Relaxed structures from a DFT study of PH3 adsorbed on bare TiN(111), ending in Ti

They can include metastable forms and reference structures, such as a clean host or a free molecule. Learned potentials proposed many of the starting structures, and made any amorphous part.

A slab (H3N36O12PTi48, net moment 3.6 μB), relaxed in RPBE with the first 48 atoms held:
100
Lattice="10.4686 0 0 -5.2343 9.066 0 0 0 25.2925" pbc="T T F"
O 1.745 0 5.059
O 6.979 0 5.059
O -0.872 1.512 5.059
O 4.361 1.512 5.059
O 1.745 3.022 5.059
O 6.979 3.022 5.059
O -0.872 4.533 5.059
O 4.361 4.533 5.059
O -3.489 6.044 5.059
O 1.745 6.044 5.059
O -0.872 7.555 5.059
O 4.361 7.555 5.059
Ti 3.489 0 6.02
Ti 8.724 0 6.02
Ti 0.872 1.512 6.02
Ti 6.107 1.512 6.02
Ti -1.745 3.022 6.02
Ti 3.489 3.022 6.02
Ti 0.872 4.533 6.02
Ti 6.107 4.533 6.02
Ti -1.745 6.044 6.02
Ti 3.489 6.044 6.02
Ti -4.361 7.555 6.02
Ti 0.872 7.555 6.02
N 0 0 7.254
N 5.234 0 7.254
N 2.617 1.512 7.254
N 7.852 1.512 7.254
N 0 3.022 7.254
N 5.234 3.022 7.254
N -2.617 4.533 7.254
N 2.617 4.533 7.254
N 0 6.044 7.254
N 5.234 6.044 7.254
N -2.617 7.555 7.254
N 2.617 7.555 7.254
Ti 1.745 0 8.487
Ti 6.979 0 8.487
Ti -0.872 1.512 8.487
Ti 4.361 1.512 8.487
Ti 1.745 3.022 8.487
Ti 6.979 3.022 8.487
Ti -0.872 4.533 8.487
Ti 4.361 4.533 8.487
Ti -3.489 6.044 8.487
Ti 1.745 6.044 8.487
Ti -0.872 7.555 8.487
Ti 4.361 7.555 8.487
N 3.492 0.002 9.74
N 8.724 0.008 9.742
N 0.872 1.515 9.741
N 6.103 1.514 9.741
N 3.491 3.026 9.742
N 8.723 3.021 9.741
N 0.876 4.532 9.737
N 6.109 4.539 9.739
N -1.741 6.04 9.739
N 3.492 6.053 9.738
N -4.358 7.562 9.735
N 0.876 7.555 9.74
Ti 0.005 0.011 10.987
Ti 2.609 1.511 10.983
Ti 7.837 1.514 11.002
Ti 0.005 3.013 10.989
Ti 5.239 3.031 10.992
Ti 2.619 4.545 10.988
Ti 7.85 4.524 10.997
Ti 0.007 6.037 10.995
Ti 5.243 6.054 10.995
Ti -2.614 7.545 10.985
Ti 2.616 7.567 10.999
Ti 0.006 9.059 10.988
N 1.748 0.001 12.233
N 6.961 0.009 12.246
N 4.36 1.517 12.228
N 9.589 1.516 12.232
N 1.748 3.031 12.233
N 6.96 3.023 12.246
N -0.869 4.536 12.236
N 4.383 4.567 12.223
N -3.483 6.04 12.232
N 1.752 6.056 12.234
N -0.851 7.53 12.224
N 4.365 7.562 12.235
Ti 8.746 0.014 13.345
Ti -1.724 3.026 13.344
Ti 3.486 3.05 13.335
Ti 0.864 4.521 13.349
Ti 6.115 4.553 13.344
Ti -1.748 6.054 13.345
Ti 3.488 6.051 13.346
Ti -4.37 7.586 13.348
Ti 0.881 7.553 13.344
Ti -1.747 9.055 13.331
Ti 0.89 1.521 13.411
Ti 6.104 1.52 13.374
H 10.448 0.003 14.365
H -0.022 3.034 14.366
P 3.027 1.516 15.129
H 2.921 1.522 16.546
